Relaxed point defects in Y2Si2O7 (P-1)

Each is one defect in a periodic cell, named by the atoms that it adds and removes. Nearby atoms may have rearranged, and its site needn't be the most stable one. Unless it was free, the lattice is the bulk crystal's, which may come from another functional.

Ba in place of one Y atom (BaO56Si16Y15, atomic moments summing to 0.9 μB), loosely relaxed in r2SCAN:
88
Lattice="-6.3989 -6.6304 -0.0028 -6.8168 6.6374 0.0143 0.2058 0.9297 -11.9933" pbc="T T T"
O -1.281 0.381 -11.929
O -11.515 1.531 -11.938
O -6.481 -1.366 -11.084
O -6.387 5.34 -11.074
Y -10.692 -0.314 -10.87
Ba -3.935 -0.327 -10.852
O -8.367 2.902 -10.89
O -1.903 2.74 -10.82
Y -6.067 -3.59 -10.637
Si -7.456 -0.144 -10.619
Y -6.065 3.062 -10.599
O -4.114 4.155 -10.489
Si -7.433 6.479 -10.534
O -3.99 -2.851 -10.404
Si -9.592 2.91 -9.854
O -6.09 -5.705 -9.757
O -6.574 0.936 -9.807
Si -3.136 3.058 -9.844
O -8.68 -0.691 -9.719
O -1.694 -0.813 -9.578
O -10.204 1.451 -9.484
O -4.1 1.842 -9.383
O -5.815 -3.255 -8.264
O -8.969 -3.084 -8.306
O -9.177 3.454 -8.301
O -11.168 -0.791 -8.158
O -6.132 3.451 -8.221
O -4.48 -0.82 -8.147
Y -5.702 1.187 -7.768
Y -8.918 -0.823 -7.565
Y -12.384 1.181 -7.606
Y -2.253 -0.928 -7.543
O -1.425 1.207 -7.5
Si -5.449 -1.925 -7.425
O -7.957 1.201 -7.391
Si -5.692 4.737 -7.367
Si -9.008 2.356 -7.085
Si -2.447 2.377 -7.134
O -6.715 -1.028 -6.924
O -6.902 5.668 -6.756
O -3.821 1.672 -6.664
O -10.385 1.633 -6.634
O -4.531 -2.397 -6.115
O -4.752 4.251 -6.086
O -8.319 -3.388 -5.845
O -8.487 3.299 -5.847
O -9.226 -0.747 -5.341
O -2.639 -0.69 -5.337
O -6.13 -4.738 -5.124
O -6.332 1.914 -5.021
Si -3.99 -1.458 -4.886
Si -10.592 -1.461 -4.849
Si -7.365 -3.816 -4.562
O -11.616 -0.292 -4.486
O -5.037 -0.316 -4.514
Y -4.13 1.781 -4.452
Si -7.576 2.842 -4.529
Y -10.763 1.79 -4.403
Y -7.293 -0.266 -4.304
Y -0.681 -0.278 -4.307
O -6.951 -2.491 -3.754
O -3.724 -2.61 -3.739
O -1.875 1.725 -3.73
O -8.531 1.75 -3.748
O -4.017 4.032 -3.665
O -7.197 4.17 -3.707
O -9.037 -0.756 -2.545
O -2.459 -0.738 -2.485
O -4.346 1.584 -2.317
Si -3.331 -2.08 -2.175
O -6.632 0.135 -2.195
O -10.951 1.588 -2.239
O -6.79 6.73 -2.208
Si -9.911 -2.069 -2.128
O -8.89 -3.148 -1.494
Si -5.64 1.198 -1.451
Si -5.412 -5.517 -1.396
Y -6.929 -2.052 -1.418
O -4.712 -1.888 -1.406
Y -8.787 1.27 -1.352
O -9.132 3.53 -1.437
Y -7.12 4.607 -1.373
Y -2.223 1.24 -1.31
O -11.182 -1.82 -1.185
O -6.72 2.384 -1.086
O -6.503 -4.34 -0.994
O -8.345 -0.536 0.002
O -5.102 0.786 -0.003

Al in place of one Si atom (AlO56Si15Y16, charge +1), loosely relaxed in r2SCAN:
88
Lattice="-6.3989 -6.6304 -0.0028 -6.8168 6.6374 0.0143 0.2058 0.9297 -11.9933" pbc="T T T"
O -4.609 1.574 -11.978
O -6.373 -1.374 -10.99
O -6.558 5.285 -11.013
O -8.41 2.79 -10.849
O -1.868 2.789 -10.8
Y -10.821 -0.26 -10.728
Si -0.801 -0.142 -10.653
Y -5.89 -3.611 -10.635
Y -4.234 -0.267 -10.615
Si -7.417 -0.168 -10.573
Y -6.105 3.048 -10.587
O -3.918 -2.527 -10.535
O -4.14 4.132 -10.456
O -6.207 -5.75 -9.857
Si -9.692 3.034 -9.912
O -2.07 -0.559 -9.753
O -6.415 0.879 -9.833
Si -3.124 3.051 -9.823
O -8.691 -0.612 -9.713
O -10.574 1.718 -9.512
O -4.008 1.748 -9.42
O -9.177 3.553 -8.351
O -5.839 -3.184 -8.298
O -8.969 -3.092 -8.282
O -4.544 -0.74 -8.346
O -11.139 -0.752 -8.246
O -6.07 3.462 -8.236
Y -12.301 1.254 -7.756
Y -5.708 1.253 -7.715
Y -8.873 -0.818 -7.575
Y -2.309 -0.826 -7.572
Si -5.426 -1.847 -7.506
O -7.967 1.245 -7.527
O -1.34 1.229 -7.488
Si -5.636 4.775 -7.417
Si -8.99 2.414 -7.168
Si -2.388 2.376 -7.116
O -6.662 -0.971 -6.903
O -6.87 5.677 -6.821
O -3.742 1.598 -6.675
O -10.36 1.677 -6.693
O -4.345 -2.227 -6.312
O -4.632 4.311 -6.167
O -8.45 3.265 -5.873
O -8.293 -3.406 -5.8
O -9.126 -0.723 -5.328
O -2.529 -0.694 -5.256
O -6.041 -4.703 -5.11
O -6.258 1.93 -5.089
Si -10.481 -1.478 -4.871
Si -3.905 -1.484 -4.91
Si -7.518 2.834 -4.562
Si -7.316 -3.848 -4.52
O -11.504 -0.305 -4.516
O -4.963 -0.34 -4.542
Y -10.617 1.713 -4.495
Y -4.04 1.742 -4.442
Y -7.312 6.379 -4.448
Y -7.188 -0.283 -4.292
O -3.741 -2.721 -3.882
O -6.951 -2.515 -3.686
O -1.81 1.644 -3.734
O -8.422 1.711 -3.749
O -3.978 4.026 -3.674
O -7.168 4.178 -3.74
O -9.126 -0.721 -2.482
O -4.349 1.619 -2.316
O -11.113 1.999 -2.253
O -6.705 6.671 -2.306
Al -3.625 -2.84 -2.104
Si -9.966 -2.069 -2.1
O -6.535 -0.004 -2.148
O -3.86 -1.022 -1.811
Si -5.478 -5.485 -1.452
O -8.944 -3.147 -1.461
O -8.924 3.378 -1.45
Y -7.033 -2.106 -1.352
Si -5.527 1.036 -1.395
Y -7.05 4.496 -1.387
Y -8.694 1.202 -1.225
O -4.821 4.737 -1.122
Y -2.452 1.295 -1.01
O -6.61 -4.399 -0.948
O -4.686 -1.961 -0.929
O -6.606 2.196 -0.917
O -1.482 -0.556 -0.123
O -11.597 0.629 -0.079
O -8.182 -0.608 -0.011

Al in place of one Si atom (AlO56Si15Y16, charge +3), loosely relaxed in r2SCAN:
88
Lattice="-6.3989 -6.6304 -0.0028 -6.8168 6.6374 0.0143 0.2058 0.9297 -11.9933" pbc="T T T"
O -8.018 0.354 -11.985
O -4.716 1.509 -11.952
O -6.35 -1.316 -11.019
O -6.558 5.302 -11.018
O -8.425 2.837 -10.92
O -1.855 2.815 -10.846
Y -10.806 -0.263 -10.723
Y -5.937 -3.579 -10.629
O -3.914 -2.522 -10.564
Y -4.235 -0.222 -10.56
Si -7.422 -0.145 -10.565
Si -0.81 -0.141 -10.641
Y -6.083 3.062 -10.588
O -4.12 4.127 -10.483
O -6.233 -5.717 -9.862
Si -9.681 3.055 -9.921
O -6.463 0.926 -9.803
Si -3.096 3.059 -9.836
O -8.684 -0.633 -9.711
O -2.074 -0.568 -9.743
O -10.517 1.711 -9.55
O -3.987 1.758 -9.435
O -9.164 3.551 -8.372
O -5.829 -3.173 -8.316
O -8.953 -3.097 -8.293
O -11.159 -0.741 -8.277
O -4.571 -0.722 -8.344
O -6.073 3.468 -8.254
Y -12.343 1.252 -7.739
Y -5.738 1.274 -7.671
Y -8.891 -0.831 -7.559
Si -5.437 -1.842 -7.496
Y -2.314 -0.831 -7.548
O -7.985 1.233 -7.515
O -1.361 1.223 -7.477
Si -5.643 4.783 -7.434
Si -9.002 2.411 -7.175
Si -2.4 2.378 -7.108
O -6.672 -0.982 -6.863
O -6.873 5.679 -6.818
O -3.76 1.608 -6.671
O -10.387 1.686 -6.729
O -4.337 -2.219 -6.317
O -4.624 4.329 -6.19
O -8.473 3.252 -5.867
O -8.308 -3.413 -5.781
O -9.162 -0.682 -5.317
O -2.54 -0.69 -5.241
O -6.05 -4.717 -5.103
O -6.262 1.928 -5.083
Si -10.497 -1.486 -4.873
Si -3.907 -1.498 -4.904
Si -7.529 2.83 -4.558
Si -7.316 -3.849 -4.508
O -4.957 -0.365 -4.483
O -11.523 -0.333 -4.459
Y -10.607 1.664 -4.546
Y -7.323 6.375 -4.456
Y -4.038 1.72 -4.445
Y -7.185 -0.296 -4.327
O -3.751 -2.745 -3.876
O -6.944 -2.516 -3.673
O -8.429 1.713 -3.727
O -1.81 1.657 -3.686
O -3.979 4.011 -3.675
O -7.197 4.174 -3.721
O -9.08 -0.746 -2.493
O -4.287 1.536 -2.284
O -11.07 1.917 -2.252
O -6.778 6.692 -2.268
Al -3.617 -2.991 -2.148
Si -9.96 -2.065 -2.124
O -6.523 0.008 -2.148
O -3.726 -1.098 -1.709
Si -5.48 -5.491 -1.448
O -8.953 -3.13 -1.437
Y -7.061 -2.072 -1.366
Si -5.527 1.054 -1.382
O -8.932 3.369 -1.39
Y -7.041 4.499 -1.392
Y -8.629 1.173 -1.3
Y -2.33 1.319 -1.125
O -4.807 4.784 -1.134
O -6.558 -4.331 -0.974
O -4.583 -1.971 -0.973
O -6.572 2.246 -0.951
O -1.526 -0.561 -0.118
O -11.66 0.618 -0.052

Al in place of one Si atom (AlO56Si15Y16, atomic moments summing to 0.8 μB), loosely relaxed in r2SCAN:
88
Lattice="-6.3989 -6.6304 -0.0028 -6.8168 6.6374 0.0143 0.2058 0.9297 -11.9933" pbc="T T T"
O -11.483 1.489 -11.922
O -4.837 1.458 -11.947
O -6.381 -1.377 -10.975
O -6.555 5.266 -10.998
O -8.468 2.793 -10.853
O -1.86 2.776 -10.859
Y -10.833 -0.317 -10.671
Y -5.975 -3.646 -10.603
Y -4.241 -0.335 -10.646
Si -7.43 -0.167 -10.588
Si -0.808 -0.178 -10.612
Y -6.158 2.993 -10.599
O -3.984 -2.599 -10.476
O -4.183 4.049 -10.489
Si -9.734 2.979 -9.872
Si -3.127 2.983 -9.89
O -6.247 -5.795 -9.771
O -2.089 -0.66 -9.773
O -6.473 0.861 -9.765
O -8.714 -0.638 -9.749
O -3.961 1.654 -9.451
O -10.545 1.637 -9.434
O -5.87 -3.232 -8.274
O -9.006 -3.118 -8.338
O -4.537 -0.803 -8.269
O -9.208 3.508 -8.32
O -11.131 -0.813 -8.223
O -6.07 3.409 -8.249
Y -12.336 1.202 -7.671
Y -5.729 1.203 -7.692
Y -8.886 -0.856 -7.582
Y -2.279 -0.861 -7.6
Si -5.461 -1.901 -7.465
O -8 1.216 -7.464
O -1.399 1.216 -7.491
Si -5.669 4.728 -7.417
Si -9.034 2.381 -7.117
Si -2.429 2.382 -7.14
O -6.698 -0.984 -6.921
O -6.912 5.653 -6.901
O -10.396 1.663 -6.618
O -3.793 1.667 -6.641
O -4.502 -2.339 -6.194
O -4.75 4.277 -6.109
O -8.274 -3.344 -5.885
O -8.474 3.28 -5.858
O -2.62 -0.72 -5.375
O -9.224 -0.743 -5.347
O -6.105 -4.716 -5.122
O -6.314 1.902 -5.077
Si -3.979 -1.473 -4.896
Si -10.593 -1.454 -4.85
Si -7.342 -3.793 -4.584
Si -7.554 2.828 -4.55
O -11.625 -0.288 -4.502
O -5.017 -0.304 -4.545
Y -10.742 1.793 -4.386
Y -4.121 1.763 -4.409
Y -7.286 -0.281 -4.291
Y -0.698 -0.278 -4.291
O -1.872 1.753 -3.768
O -3.825 -2.617 -3.746
O -6.94 -2.482 -3.742
O -8.481 1.737 -3.735
O -7.149 4.144 -3.717
O -4.014 4.045 -3.65
O -2.385 -0.654 -2.58
O -9.042 -0.732 -2.528
O -6.51 0.04 -2.214
O -4.288 1.545 -2.239
O -10.904 1.603 -2.203
O -6.727 6.709 -2.21
Si -9.881 -2.063 -2.1
Al -3.283 -2.085 -2.107
O -8.834 -3.14 -1.506
Y -6.884 -2.08 -1.362
Si -12.181 1.098 -1.366
Si -5.56 1.07 -1.384
O -8.953 3.471 -1.395
Y -7.01 4.551 -1.365
Y -8.766 1.24 -1.285
Y -2.155 1.241 -1.31
O -11.133 -1.858 -1.111
O -6.435 -4.344 -0.977
O -4.59 -1.869 -0.966
O -6.613 2.263 -0.966
O -1.491 -0.561 -0.063
O -8.115 -0.558 -0.037

Al in place of one Si atom (AlO56Si15Y16, charge +2, atomic moments summing to 0.9 μB), loosely relaxed in r2SCAN:
88
Lattice="-6.3989 -6.6304 -0.0028 -6.8168 6.6374 0.0143 0.2058 0.9297 -11.9933" pbc="T T T"
O -4.62 1.515 -11.978
O -6.354 -1.337 -11.028
O -6.58 5.304 -11.028
O -8.41 2.8 -10.862
O -1.858 2.821 -10.797
Y -10.832 -0.247 -10.717
Si -0.83 -0.132 -10.663
Y -5.89 -3.588 -10.628
O -3.915 -2.494 -10.562
Si -7.414 -0.153 -10.568
Y -6.114 3.07 -10.569
Y -4.255 -0.224 -10.531
O -4.145 4.141 -10.472
O -6.233 -5.729 -9.884
Si -9.693 3.056 -9.929
O -6.41 0.886 -9.819
Si -3.121 3.077 -9.82
O -8.684 -0.614 -9.715
O -2.089 -0.541 -9.746
O -10.585 1.75 -9.528
O -4.008 1.775 -9.407
O -9.184 3.571 -8.364
O -5.85 -3.157 -8.308
O -8.975 -3.073 -8.276
O -11.147 -0.739 -8.259
O -4.556 -0.72 -8.314
O -6.083 3.478 -8.244
Y -12.32 1.266 -7.775
Y -5.719 1.288 -7.682
Y -8.883 -0.8 -7.575
Y -2.289 -0.81 -7.565
Si -5.444 -1.836 -7.485
O -1.346 1.247 -7.491
O -7.97 1.257 -7.541
Si -5.643 4.79 -7.426
Si -8.995 2.424 -7.187
Si -2.392 2.392 -7.109
O -6.667 -0.953 -6.864
O -6.872 5.692 -6.826
O -3.741 1.603 -6.663
O -10.364 1.671 -6.729
O -4.362 -2.24 -6.303
O -4.639 4.315 -6.178
O -8.463 3.248 -5.869
O -8.292 -3.403 -5.785
O -9.146 -0.703 -5.321
O -2.531 -0.707 -5.255
O -6.033 -4.71 -5.108
O -6.257 1.913 -5.084
Si -10.488 -1.492 -4.876
Si -3.901 -1.505 -4.911
Si -7.519 2.822 -4.562
Si -7.305 -3.854 -4.515
O -4.939 -0.367 -4.472
O -11.512 -0.33 -4.488
Y -10.604 1.657 -4.548
Y -7.311 6.384 -4.453
Y -4.03 1.733 -4.44
Y -7.18 -0.299 -4.3
O -3.737 -2.751 -3.883
O -6.937 -2.522 -3.675
O -1.81 1.649 -3.718
O -8.42 1.702 -3.739
O -3.979 4.012 -3.674
O -7.176 4.17 -3.739
O -9.094 -0.735 -2.484
O -4.3 1.54 -2.295
O -11.101 1.914 -2.275
O -6.755 6.669 -2.29
Al -3.605 -3.033 -2.168
Si -9.979 -2.054 -2.114
O -6.5 -0.016 -2.13
O -3.771 -1.137 -1.757
Si -5.495 -5.506 -1.453
O -8.963 -3.129 -1.453
Y -7.079 -2.091 -1.362
Si -5.52 1.049 -1.374
O -8.924 3.366 -1.424
Y -7.045 4.49 -1.391
Y -8.66 1.189 -1.234
O -4.831 4.765 -1.139
O -6.58 -4.359 -0.968
O -4.594 -1.996 -1.006
Y -2.393 1.35 -1.011
O -6.581 2.213 -0.923
O -1.546 -0.563 -0.142
O -11.627 0.632 -0.074
O -8.197 -0.601 -0.004

Al in place of one Si atom (AlO112Si31Y32, charge -1), loosely relaxed in r2SCAN:
176
Lattice="-0.4179 13.2677 0.0171 -0.4147 5.7042 12.0019 13.0067 6.6269 -0.0029" pbc="T T T"
O 1.282 7.168 0.068
O 7.925 7.181 0.051
O 1.089 13.825 0.067
O 7.71 13.817 0.063
O 6.446 4.339 0.988
O 6.24 10.976 0.997
O 12.846 10.983 0.978
O 12.631 17.605 0.99
O 4.34 8.491 1.144
O 10.94 8.493 1.123
O 4.13 15.124 1.15
O 10.733 15.13 1.132
Y 1.979 5.379 1.33
Y 8.573 5.376 1.304
Y 1.756 12.014 1.31
Y 8.368 12.009 1.31
Y 0.23 2.075 1.38
Si 5.377 5.531 1.405
Y 0.03 8.701 1.401
Y 6.632 8.696 1.39
Si 5.173 12.172 1.402
Si 11.776 12.174 1.388
Y 6.419 15.332 1.398
Si 11.566 18.8 1.397
O 2.221 3.116 1.506
O 8.613 9.748 1.513
O 2.01 9.761 1.516
O 8.404 16.382 1.522
Si 3.069 8.696 2.111
Si 9.674 8.68 2.099
Si 2.861 15.32 2.12
Si 9.466 15.315 2.107
O 6.354 6.549 2.221
O 3.894 11.693 2.246
O 10.499 11.678 2.23
O 6.134 13.186 2.24
O 12.713 13.199 2.233
O 10.292 18.313 2.246
O 12.523 19.818 2.233
O 4.106 5.054 2.256
O 8.858 7.338 2.536
O 2.234 7.365 2.534
O 8.65 13.974 2.545
O 2.038 13.979 2.553
O 0.308 2.478 3.686
O 1.647 4.908 3.698
O 0.111 9.122 3.745
O 6.738 9.106 3.747
O 3.595 9.229 3.664
O 10.188 9.202 3.659
O 1.451 11.532 3.749
O 3.385 15.834 3.678
O 9.983 15.839 3.666
O 8.073 11.517 3.767
O 6.533 15.738 3.757
O 7.866 18.151 3.772
Y 0.46 6.897 4.315
Y 7.057 6.89 4.305
Y 6.867 13.531 4.314
Y 0.26 13.557 4.308
Y 3.693 11.494 4.418
Y 10.345 11.46 4.405
Y 10.119 18.1 4.414
Si 0.761 3.785 4.533
Y 3.878 4.828 4.458
O 4.792 6.925 4.483
O 11.187 13.548 4.531
O 4.599 13.561 4.542
O 10.983 20.181 4.529
Si 0.528 10.441 4.568
Si 7.138 10.428 4.573
Si 6.93 17.063 4.58
Si 3.764 8.086 4.854
Si 10.361 8.073 4.857
Si 3.545 14.713 4.883
Si 10.153 14.713 4.869
O 12.511 11.332 5.053
O 5.895 11.351 5.097
O 5.691 17.985 5.103
O 12.297 17.994 5.101
O 2.382 7.404 5.33
O 8.998 7.36 5.359
O 2.203 13.953 5.377
O 8.787 14.005 5.371
O 1.324 16.593 5.766
O 1.467 10.011 5.86
O 8.064 9.983 5.879
O 7.861 16.622 5.885
O 4.32 8.964 6.132
O 10.909 8.977 6.118
O 10.692 15.629 6.125
O 4.088 15.618 6.153
O 3.636 5.139 6.62
O 9.984 11.6 6.629
O 9.779 18.234 6.646
O 3.388 11.582 6.653
O 6.483 7.609 6.896
O -0.124 7.67 6.872
O 6.271 14.247 6.906
O -0.345 14.251 6.911
Si 2.012 10.879 7.146
Si 8.624 10.889 7.137
Si 8.414 17.522 7.148
Al 1.823 17.508 7.18
Si 5.245 8.53 7.439
Si 5.029 15.162 7.448
Si 11.643 15.187 7.42
Si 11.424 21.805 7.44
O 1.102 5.476 7.471
O 0.982 12.048 7.497
O 7.583 12.05 7.48
O 7.379 18.684 7.492
Y 2.084 7.388 7.574
Y 8.461 14.125 7.603
Y 1.84 14.16 7.617
Y 8.239 20.76 7.611
Y 5.303 12.054 7.711
Y 11.938 12.081 7.688
Y 5.084 18.696 7.71
Y 11.714 18.702 7.699
O 10.715 14.09 8.232
O 10.494 20.709 8.246
O 4.335 7.453 8.278
O 2.186 9.741 8.332
O 8.794 9.757 8.335
O 5.663 9.854 8.256
O 4.108 14.063 8.255
O 8.584 16.39 8.345
O 5.441 16.478 8.275
O 12.028 16.507 8.258
O 11.82 23.121 8.271
O 1.964 16.282 8.438
O 3.555 11.59 9.472
O 10.112 11.629 9.464
O 3.307 18.211 9.488
O 9.911 18.259 9.469
O 1.882 7.272 9.771
O -0.581 12.413 9.785
O 6.049 12.407 9.786
O 12.628 12.41 9.793
O 1.687 13.854 9.791
O 8.279 13.916 9.771
O 5.829 19.041 9.8
O 8.063 20.547 9.781
Si 2.705 10.257 9.887
Si 9.31 10.281 9.898
Si 2.484 16.86 9.926
Si 9.101 16.914 9.906
O 3.763 9.198 10.498
O 10.165 15.847 10.491
O 9.957 22.481 10.499
Si 0.602 6.798 10.611
Y 5.733 10.259 10.62
Si 0.393 13.411 10.627
Si 7.008 13.425 10.62
O 3.563 15.827 10.565
Y 5.523 16.898 10.624
Y 12.152 16.895 10.616
Si 6.789 20.058 10.63
Y 11.948 23.526 10.622
Y 3.812 13.571 10.704
Y 10.422 13.579 10.687
Y 3.597 20.205 10.693
Y 10.203 20.218 10.701
O 1.437 10.468 10.858
O 8.038 10.458 10.87
O 1.232 17.096 10.926
O 7.832 17.099 10.88
O -0.465 7.997 11.014
O -0.667 14.619 11.024
O 5.941 14.616 11.031
O 5.725 21.253 11.041
O 11.064 11.772 11.949
O 4.464 11.774 11.968
O 4.266 18.42 11.97
O 10.856 18.412 11.953

Cr in place of one Y atom (CrO56Si16Y15, charge +3, atomic moments summing to 1.8 μB), loosely relaxed in r2SCAN:
88
Lattice="-6.3989 -6.6304 -0.0028 -6.8168 6.6374 0.0143 0.2058 0.9297 -11.9933" pbc="T T T"
O -4.854 1.434 -11.966
O -6.324 -1.355 -11.003
O -6.552 5.255 -11.003
O -1.89 2.787 -10.883
O -8.477 2.766 -10.803
Y -10.817 -0.321 -10.671
Y -4.186 -0.327 -10.657
Y -5.967 -3.564 -10.591
Si -7.402 -0.167 -10.597
Si -0.78 -0.165 -10.634
Y -6.171 3 -10.571
O -3.963 -2.595 -10.505
O -4.177 4.065 -10.447
O -6.168 -5.752 -9.883
Si -3.119 2.996 -9.85
O -8.7 -0.668 -9.797
O -2.051 -0.618 -9.768
Si -9.755 2.973 -9.843
O -6.499 0.874 -9.732
O -3.987 1.677 -9.461
O -10.593 1.636 -9.432
O -5.842 -3.19 -8.293
O -8.959 -3.14 -8.319
O -4.49 -0.754 -8.335
O -9.3 3.49 -8.292
O -6.066 3.469 -8.185
O -11.077 -0.781 -8.115
Y -12.313 1.219 -7.707
Y -5.726 1.235 -7.687
Y -8.795 -0.898 -7.624
Y -2.233 -0.911 -7.578
Si -5.411 -1.843 -7.512
O -1.372 1.189 -7.539
O -8.125 1.222 -7.372
Si -5.656 4.772 -7.323
Si -2.365 2.362 -7.108
O -6.632 -0.907 -6.962
Si -9.073 2.45 -7.026
O -6.863 5.759 -6.811
O -3.78 1.753 -6.599
O -10.458 1.883 -6.275
O -4.443 -2.248 -6.248
O -8.349 3.475 -5.98
O -8.065 -3.425 -5.887
O -4.851 4.317 -5.942
O -9.089 -0.925 -5.4
O -2.592 -0.659 -5.359
O -5.885 -4.676 -4.92
Si -3.957 -1.424 -4.928
O -6.46 1.881 -4.876
Si -10.483 -1.414 -4.807
O -5 -0.269 -4.551
Si -7.724 2.873 -4.582
Si -7.248 -3.792 -4.502
O -11.36 -0.045 -4.532
Cr -10.852 1.724 -4.39
Y -4.194 1.831 -4.385
Y -7.254 -0.267 -4.34
Y -0.684 -0.312 -4.327
O -8.933 1.784 -4.106
O -3.774 -2.608 -3.784
O -6.929 -2.449 -3.688
O -1.79 1.723 -3.737
O -7.296 4.129 -3.672
O -4.064 4.117 -3.573
O -11.162 1.746 -2.682
O -2.443 -0.744 -2.535
O -9.24 -0.611 -2.449
O -6.563 0.039 -2.252
O -6.559 6.53 -2.268
Si -3.289 -2.107 -2.214
O -4.364 1.608 -2.218
Si -9.915 -2.033 -2.032
O -9.109 3.411 -1.583
O -8.814 -3.09 -1.5
Si -12.167 1.073 -1.502
Y -6.799 -2.074 -1.384
Si -5.636 1.062 -1.384
Y -7.084 4.448 -1.367
Y -2.287 1.248 -1.268
O -4.534 -1.922 -1.197
Y -8.925 1.207 -1.072
O -6.447 -4.483 -0.982
O -4.757 4.675 -0.985
O -6.722 2.216 -0.922
O -11.179 0.701 -0.277
O -8.075 -0.573 -0.055
O -1.455 -0.56 -0.098

Cr in place of one Y atom (CrO56Si16Y15, charge +1, atomic moments summing to 1.8 μB), loosely relaxed in r2SCAN:
88
Lattice="-6.3989 -6.6304 -0.0028 -6.8168 6.6374 0.0143 0.2058 0.9297 -11.9933" pbc="T T T"
O -4.949 1.439 -11.891
O -1.84 0.535 -11.834
O -6.557 5.542 -11.187
O -6.251 -1.359 -10.905
Y -10.724 -0.365 -10.794
Y -3.978 -0.254 -10.774
O -8.556 2.891 -10.838
Si -0.821 0.046 -10.672
Y -6.229 3.037 -10.608
O -7.954 -3.437 -10.467
Cr -6.136 -3.287 -10.505
O -4.264 -2.841 -10.478
Si -7.358 -0.156 -10.538
O -4.147 4.001 -10.503
O -6.214 -5.402 -10.097
Si -9.837 2.876 -9.862
Si -3.042 3.084 -9.762
O -8.643 -0.704 -9.748
O -1.85 -0.684 -9.665
O -6.491 0.947 -9.721
O -3.663 1.619 -9.512
O -10.418 1.449 -9.377
O -5.909 -3.14 -8.462
O -11.248 -0.805 -8.306
O -4.534 -0.763 -8.34
O -6.1 3.418 -8.259
O -9.388 3.534 -8.327
O -9.131 -3.017 -8.18
Y -12.348 1.244 -7.888
Si -5.493 -1.841 -7.559
Y -2.321 -0.754 -7.584
Y -9.01 -0.686 -7.602
Y -5.802 1.223 -7.63
O -8.054 1.304 -7.458
O -1.37 1.321 -7.536
Si -5.733 4.75 -7.422
Si -9.143 2.425 -7.125
Si -2.449 2.412 -7.078
O -6.753 -0.957 -7.024
O -6.955 5.681 -6.867
O -10.487 1.631 -6.655
O -3.787 1.602 -6.635
O -4.573 -2.318 -6.243
O -4.79 4.312 -6.124
O -8.324 -3.408 -5.758
O -8.592 3.281 -5.835
O -9.264 -0.736 -5.339
O -2.647 -0.709 -5.341
O -6.35 1.884 -5.14
O -6.131 -4.775 -5.044
Si -4.019 -1.478 -4.928
Si -10.603 -1.496 -4.83
O -5.072 -0.331 -4.565
Si -7.601 2.787 -4.589
Si -7.35 -3.847 -4.498
Y -10.773 1.723 -4.386
Y -4.149 1.708 -4.399
O -11.634 -0.368 -4.35
Y -0.682 -0.312 -4.278
Y -7.335 -0.318 -4.249
O -8.508 1.695 -3.755
O -7.141 4.1 -3.768
O -3.8 -2.587 -3.725
O -6.947 -2.53 -3.665
O -1.866 1.668 -3.683
O -3.949 3.963 -3.677
O -9.099 -0.757 -2.492
O -2.344 -0.812 -2.55
O -11.147 1.809 -2.271
Si -3.253 -2.121 -2.159
O -6.516 -0.007 -2.217
O -4.31 1.495 -2.205
Si -9.841 -2.157 -2.109
O -6.787 6.738 -1.918
O -8.732 -3.187 -1.495
O -9.028 3.449 -1.524
Y -6.999 4.43 -1.479
Si -5.608 1.03 -1.356
Y -2.148 1.173 -1.396
Y -6.767 -2.074 -1.325
O -4.496 -1.879 -1.157
Si -12.085 1.085 -1.191
Y -8.966 1.194 -1.194
O -4.741 4.56 -1.166
O -6.687 2.221 -0.957
O -6.312 -4.486 -0.426
O -11.003 0.468 -0.169
O -8.03 -0.59 -0.007

Cr in place of one Y atom (CrO56Si16Y15, charge -1, atomic moments summing to 3.5 μB), relaxed in r2SCAN:
88
Lattice="-6.3989 -6.6304 -0.0028 -6.8168 6.6374 0.0143 0.2058 0.9297 -11.9933" pbc="T T T"
O -4.888 1.46 -11.957
O -6.35 -1.34 -11.027
O -6.557 5.289 -11.007
O -8.24 -3.813 -10.851
O -8.439 2.82 -10.766
Y -10.849 -0.281 -10.669
Y -4.216 -0.321 -10.69
Y -5.935 -3.638 -10.616
Si -0.8 -0.155 -10.582
Si -7.424 -0.145 -10.626
Y -6.167 3.003 -10.618
O -3.966 -2.581 -10.453
O -4.185 4.084 -10.493
Si -3.128 3.013 -9.903
O -6.213 -5.778 -9.764
O -8.703 -0.638 -9.783
O -6.489 0.869 -9.76
Si -9.723 2.996 -9.819
O -2.075 -0.65 -9.74
O -3.969 1.678 -9.495
O -10.557 1.655 -9.403
O -5.87 -3.196 -8.258
O -9.038 -3.108 -8.332
O -4.558 -0.762 -8.316
O -6.081 3.447 -8.254
O -11.131 -0.779 -8.19
O -9.27 3.517 -8.242
Y -5.785 1.239 -7.684
Y -2.309 -0.86 -7.563
Y -8.887 -0.846 -7.604
O -1.433 1.224 -7.55
Y -12.341 1.255 -7.558
Si -5.445 -1.857 -7.47
O -8.078 1.236 -7.422
Si -5.678 4.755 -7.4
Si -2.473 2.364 -7.157
Si -9.088 2.413 -7.002
O -6.689 -0.953 -6.914
O -6.92 5.685 -6.88
O -3.832 1.625 -6.673
O -10.438 1.751 -6.404
O -4.442 -2.248 -6.219
O -4.778 4.28 -6.093
O -8.368 -3.408 -5.853
O -8.395 3.344 -5.847
O -9.168 -0.833 -5.389
O -2.589 -0.684 -5.322
O -6.202 -4.791 -5.249
O -6.286 1.904 -5.101
Si -3.941 -1.47 -4.864
Si -10.565 -1.442 -4.855
Si -7.351 -3.84 -4.605
O -4.995 -0.32 -4.499
O -11.564 -0.249 -4.516
Si -7.529 2.824 -4.534
Y -4.101 1.757 -4.418
Y -7.28 -0.273 -4.323
Y -0.612 -0.273 -4.317
Cr -10.757 1.693 -4.322
O -6.923 -2.517 -3.789
O -3.753 -2.627 -3.71
O -8.419 1.716 -3.727
O -1.852 1.718 -3.722
O -4.011 4.038 -3.659
O -7.104 4.143 -3.703
O -9.027 -0.77 -2.542
O -2.437 -0.766 -2.508
O -10.926 1.565 -2.34
O -6.541 0.059 -2.236
O -4.307 1.558 -2.242
O -6.759 6.699 -2.197
Si -9.891 -2.084 -2.105
Si -3.286 -2.114 -2.143
O -8.832 -3.147 -1.499
O -9.043 3.478 -1.489
Y -6.849 -2.081 -1.415
Si -12.167 1.108 -1.428
Si -5.588 1.077 -1.398
Y -8.793 1.231 -1.402
Y -7.074 4.559 -1.38
Y -2.152 1.223 -1.332
O -4.559 -1.912 -1.173
O -11.159 -1.864 -1.137
O -6.43 -4.356 -0.992
O -6.654 2.272 -0.983
O -8.117 -0.524 -0.065
O -1.511 -0.539 -0.021
O -11.612 0.605 0.011
